Relaxed surfaces of InSnSb (P3m1)

Miller indices refer to the conventional cell with roughly a = 4.4 Å, c = 5.4 Å. A slab's termination, or an adsorbate's site, needn't be the most stable one. Unless it was free, the lattice is the bulk crystal's, which may come from another functional.

A (01-11) slab (3 In, 3 Sb and 3 Sn atoms), relaxed in RPBE with the first 3 atoms held:
9
Lattice="4.4364 0 0 -2.2182 6.8373 0 0 0 20.8616" pbc="T T F"
Sn 0 4.628 10.348
In 2.218 2.148 10.485
Sb 2.218 6.664 10.513
Sb 0 4.441 7.33
In 2.218 6.787 7.327
Sn 2.218 2.482 7.507
Sb 2.218 2.066 13.483
In 0 4.268 13.529
Sn 2.218 6.832 13.494

A (01-11) slab (3 In, 3 Sb and 3 Sn atoms), relaxed in RPBE with the first 4 atoms held:
9
Lattice="4.4364 0 0 -2.2182 6.8373 0 0 0 20.8616" pbc="T T F"
Sb 0 4.441 6.08
In 2.218 6.787 6.077
Sn 2.218 2.482 6.257
Sn 0 4.628 9.098
In 2.218 2.175 9.371
Sb 2.218 6.622 9.391
In 0 4.246 12.305
Sb 2.218 2.047 12.361
Sn 2.218 6.791 12.362

A (01-11) slab (3 In, 3 Sb and 3 Sn atoms), relaxed in RPBE with the first 5 atoms held:
9
Lattice="4.4364 0 0 -2.2182 6.8373 0 0 0 20.8616" pbc="T T F"
Sb 2.218 2.066 6.129
In 0 4.268 6.083
Sn 2.218 6.832 6.118
In 2.218 2.148 9.127
Sb 2.218 6.664 9.098
Sn 0 4.624 9.641
Sn 2.218 2.538 12.113
In 2.218 6.804 12.27
Sb 0 4.471 12.625

A (01-11) slab with CO added as an adsorbate (1 C, 6 In, 1 O, 6 Sb and 6 Sn atoms), relaxed in RPBE with the first 10 atoms held:
20
Lattice="2.2182 6.8373 0 -8.8729 0 0 0 0 20.8616" pbc="T T F"
Sb -6.655 2.066 6.129
Sb -2.218 2.066 6.129
In -4.436 4.268 6.083
In 0 4.268 6.083
Sn -6.655 6.832 6.118
Sn -2.218 6.832 6.118
In -6.655 2.148 9.127
In -2.218 2.148 9.127
Sb -6.655 6.664 9.098
Sb -2.218 6.664 9.098
Sn -4.429 4.641 9.626
Sn 0.008 4.641 9.625
Sn -6.66 2.449 12.114
Sn -2.223 2.449 12.115
In -6.659 6.728 12.302
In -2.225 6.728 12.302
Sb -4.446 4.38 12.593
Sb -0.01 4.381 12.592
C -6.624 4.274 17.018
O -6.638 5.402 17.184

A (01-11) slab with CO added as an adsorbate (1 C, 6 In, 1 O, 6 Sb and 6 Sn atoms), relaxed in RPBE with the first 8 atoms held:
20
Lattice="2.2182 6.8373 0 -8.8729 0 0 0 0 20.8616" pbc="T T F"
Sb -4.436 4.441 6.08
Sb 0 4.441 6.08
In -6.655 6.787 6.077
In -2.218 6.787 6.077
Sn -6.655 2.482 6.257
Sn -2.218 2.482 6.257
Sn -4.436 4.628 9.098
Sn 0 4.628 9.098
In -6.664 2.17 9.37
In -2.226 2.169 9.368
Sb -6.66 6.623 9.404
Sb -2.225 6.624 9.403
In -4.446 4.253 12.316
In -0.018 4.259 12.329
Sb -6.663 2.068 12.355
Sb -2.225 2.063 12.352
Sn -6.66 6.807 12.372
Sn -2.228 6.81 12.371
C 0.9 4.489 16.644
O -7.172 4.423 17.453

A (01-11) slab with CO2H added as an adsorbate (1 C, 1 H, 6 In, 2 O, 6 Sb and 6 Sn atoms), relaxed in RPBE with the first 10 atoms held:
22
Lattice="2.2182 6.8373 0 -8.8729 0 0 0 0 20.8616" pbc="T T F"
Sb -6.655 2.066 6.129
Sb -2.218 2.066 6.129
In -4.436 4.268 6.083
In 0 4.268 6.083
Sn -6.655 6.832 6.118
Sn -2.218 6.832 6.118
In -6.655 2.148 9.127
In -2.218 2.148 9.127
Sb -6.655 6.664 9.098
Sb -2.218 6.664 9.098
Sn -4.45 4.625 9.598
Sn 0.029 4.627 9.632
Sn -2.231 2.591 12.116
In -0.001 0.036 12.244
In -4.482 0.073 12.424
Sn -6.695 2.552 12.545
Sb -4.446 4.534 12.545
Sb -0.039 4.561 12.599
C -6.264 1.919 14.748
O -5.415 1.062 14.994
O -6.972 2.516 15.751
H -6.654 2.132 16.601

A (01-11) slab with CO2H added as an adsorbate (1 C, 1 H, 6 In, 2 O, 6 Sb and 6 Sn atoms), relaxed in RPBE with the first 8 atoms held:
22
Lattice="2.2182 6.8373 0 -8.8729 0 0 0 0 20.8616" pbc="T T F"
Sb -4.436 4.441 6.08
Sb 0 4.441 6.08
In -6.655 6.787 6.077
In -2.218 6.787 6.077
Sn -6.655 2.482 6.257
Sn -2.218 2.482 6.257
Sn -4.436 4.628 9.098
Sn 0 4.628 9.098
Sb -6.672 6.706 9.107
Sb -2.217 6.637 9.345
In -6.726 2.111 9.387
In -2.176 2.152 9.495
Sn -4.438 0.023 12.305
In -0.006 4.285 12.298
Sb -6.642 2.088 12.354
Sn -0.007 0.093 12.506
Sb -2.232 2.109 12.508
In -4.468 4.388 12.561
C -6.142 6.267 14.714
O -5.338 5.344 14.907
O -0.072 0.05 15.774
H -6.375 6.464 16.591

A (01-11) slab (6 In, 6 Sb and 6 Sn atoms), relaxed in RPBE with the first 10 atoms held:
18
Lattice="2.2182 6.8373 0 -8.8729 0 0 0 0 20.8616" pbc="T T F"
Sb -6.655 2.066 6.129
Sb -2.218 2.066 6.129
In -4.436 4.268 6.083
In 0 4.268 6.083
Sn -6.655 6.832 6.118
Sn -2.218 6.832 6.118
In -6.655 2.148 9.127
In -2.218 2.148 9.127
Sb -6.655 6.664 9.098
Sb -2.218 6.664 9.098
Sn -4.431 4.64 9.626
Sn 0.009 4.639 9.625
Sn -6.667 2.461 12.112
Sn -2.226 2.459 12.111
In -6.665 6.737 12.299
In -2.226 6.735 12.3
Sb -4.452 4.387 12.595
Sb -0.016 4.395 12.595
